Relaxed structures: Ca2CoPt3

In Ca2CoPt3, every Pt atom was replaced by Ni or Au. Each began in the structure of Ca2CoPt3, and the atoms and the lattice relaxed within its symmetry.

Ca2CoPt3 (C2/m), spin-polarized, relaxed in r2SCAN:
{"group": "C2/m", "cell": {"a": 8.857, "b": 5.492, "c": 5.212, "beta": 121.55}, "sites": [["Ca", "4i", 0.1262, 0.5, 0.3736], ["Co", "2a", 0, 0, 0], ["Pt", "2c", 0, 0, 0.5], ["Pt", "4e", 0.25, 0.25, 0]]}

Ca2CoNi3 (C2/m), spin-polarized, relaxed in r2SCAN:
{"group": "C2/m", "cell": {"a": 8.594, "b": 5.141, "c": 5.006, "beta": 123.4}, "sites": [["Ca", "4i", 0.1264, 0.5, 0.3733], ["Co", "2a", 0, 0, 0], ["Ni", "2c", 0, 0, 0.5], ["Ni", "4e", 0.25, 0.25, 0]]}

Ca2CoAu3 (C2/m), spin-polarized, relaxed in r2SCAN:
{"group": "C2/m", "cell": {"a": 9.081, "b": 5.785, "c": 5.354, "beta": 120.66}, "sites": [["Au", "2c", 0, 0, 0.5], ["Au", "4e", 0.25, 0.25, 0], ["Ca", "4i", 0.1292, 0.5, 0.3725], ["Co", "2a", 0, 0, 0]]}

Ca2CoAu3 (C2/m), spin-polarized, relaxed in HISS:
{"group": "C2/m", "cell": {"a": 9.248, "b": 5.829, "c": 5.403, "beta": 120.91}, "sites": [["Au", "2c", 0, 0, 0.5], ["Au", "4e", 0.25, 0.25, 0], ["Ca", "4i", 0.1288, 0.5, 0.3734], ["Co", "2a", 0, 0, 0]]}

Ca2CoAu3 (C2/m), spin-polarized, relaxed in HSE06:
{"group": "C2/m", "cell": {"a": 9.21, "b": 5.828, "c": 5.401, "beta": 120.76}, "sites": [["Au", "2c", 0, 0, 0.5], ["Au", "4e", 0.25, 0.25, 0], ["Ca", "4i", 0.1291, 0.5, 0.373], ["Co", "2a", 0, 0, 0]]}

Ca2CoNi3 (C2/m), held on the lattice of Ca2CoPt3, spin-polarized, relaxed in PBEsol:
{"group": "C2/m", "cell": {"a": 8.816, "b": 5.409, "c": 5.16, "beta": 122.18}, "sites": [["Ca", "4i", 0.128, 0.5, 0.3722], ["Co", "2a", 0, 0, 0], ["Ni", "2c", 0, 0, 0.5], ["Ni", "4e", 0.25, 0.25, 0]]}

Ca2CoNi3 (started in C2/m), held on the lattice of Ca2CoPt3, spin-polarized, relaxed in r2SCAN:
{"group": "P2/m", "cell": {"a": 5.213, "b": 5.492, "c": 7.568, "beta": 94.39}, "sites": [["Ca", "2m", 0.2586, 0, 0.6282], ["Ca", "2n", 0.242, 0.5, 0.8711], ["Co", "1a", 0, 0, 0], ["Co", "1h", 0.5, 0.5, 0.5], ["Ni", "1d", 0.5, 0, 0], ["Ni", "1f", 0, 0.5, 0.5], ["Ni", "4o", 0.2486, 0.2498, 0.2498]]}
